Relaxed structures: GaP0.6875Sb0.3125/In0.125Al0.875P on GaAs(001)

Each layer is strained to the substrate's lattice, and an alloy is one quasirandom cell.

A superlattice of the two layers (Al20Ga24In4P42Sb6), relaxed in r2SCAN:
96
Lattice="7.9917 0 0 0 7.9917 0 0 0 33.0234" pbc="T T T"
Ga 0.138 7.97 0.713
Ga 3.854 7.968 0.717
Ga 0.031 4.02 0.865
Ga 3.971 4.017 0.896
P 1.996 4.023 2.238
P 5.997 4.009 2.21
P 1.998 7.966 2.159
Sb 5.99 7.986 2.166
Ga 1.995 1.973 3.495
Ga 5.994 2.119 3.631
Ga 2.006 6.023 3.554
Ga 5.985 5.88 3.665
P 0.039 1.998 4.879
P 3.953 2.001 4.884
P 0.035 5.999 4.907
P 3.959 5.997 4.962
Ga 0.008 0.009 6.245
Ga 0.127 3.992 6.168
Ga 3.85 3.961 6.219
Ga 3.989 0.045 6.292
P 1.971 0.026 7.618
P 6.027 0.054 7.623
P 1.961 3.961 7.613
Sb 6.01 3.978 7.666
Ga 1.986 5.971 8.868
Ga 1.886 2.01 9.008
Ga 5.995 6.175 9.037
Ga 6.151 1.858 9.172
P 0.072 1.989 10.575
Sb 3.966 1.974 10.565
Sb 0.053 6 10.573
Sb 3.936 6 10.568
Ga 0.173 0.135 12.037
Ga 0.005 3.864 12.09
Ga 4.01 3.975 12.188
Ga 3.792 7.991 12.178
Sb 6.012 0.015 13.502
P 6.005 3.947 13.492
P 1.997 3.956 13.465
P 1.947 0.034 13.592
Ga 1.979 5.943 14.814
Ga 2.007 2.044 14.904
Ga 6.007 5.837 14.924
Ga 5.973 2.124 14.996
P 0.019 2.125 16.236
P 0.037 5.853 16.18
P 3.954 5.956 16.206
P 3.967 2.027 16.31
Al 0.044 4.013 17.647
Al 3.95 4.025 17.621
In 0.021 7.965 17.577
Al 3.971 7.957 17.567
P 5.987 4.105 18.883
P 5.888 7.882 18.943
P 2.005 4.002 19.024
P 2.1 7.983 19.044
In 5.974 2.01 20.325
Al 5.975 5.981 20.341
Al 2.018 1.998 20.355
Al 2.014 5.991 20.364
P 0.091 1.992 21.745
P 3.999 5.987 21.704
P 7.987 5.998 21.674
P 3.903 1.999 21.781
Al 0.014 4.007 23.032
Al 3.983 4.007 23.042
Al 0.012 7.979 23.042
Al 3.984 7.976 23.053
P 5.985 3.994 24.341
P 5.996 0.001 24.364
P 2.008 4.005 24.365
P 1.996 7.983 24.388
Al 2.013 2.011 25.695
Al 5.98 2.008 25.687
Al 2.011 5.982 25.689
Al 5.979 5.983 25.679
P 7.988 2.087 26.975
P 0.005 5.905 26.95
P 3.988 6.001 27.031
P 4 1.992 27.057
Al 0.005 4.011 28.364
Al 3.994 4.012 28.366
In 0.02 7.979 28.405
Al 3.982 7.977 28.401
P 2 3.997 29.702
P 5.995 4.093 29.672
P 5.894 7.895 29.787
P 2.103 0.004 29.866
Al 2.016 2.058 31.11
Al 2.016 5.939 31.102
Al 5.978 5.964 31.143
In 5.974 2.027 31.156
P 0.026 5.957 32.435
P 0.121 2.037 32.529
P 3.972 5.935 32.47
P 3.872 2.052 32.565
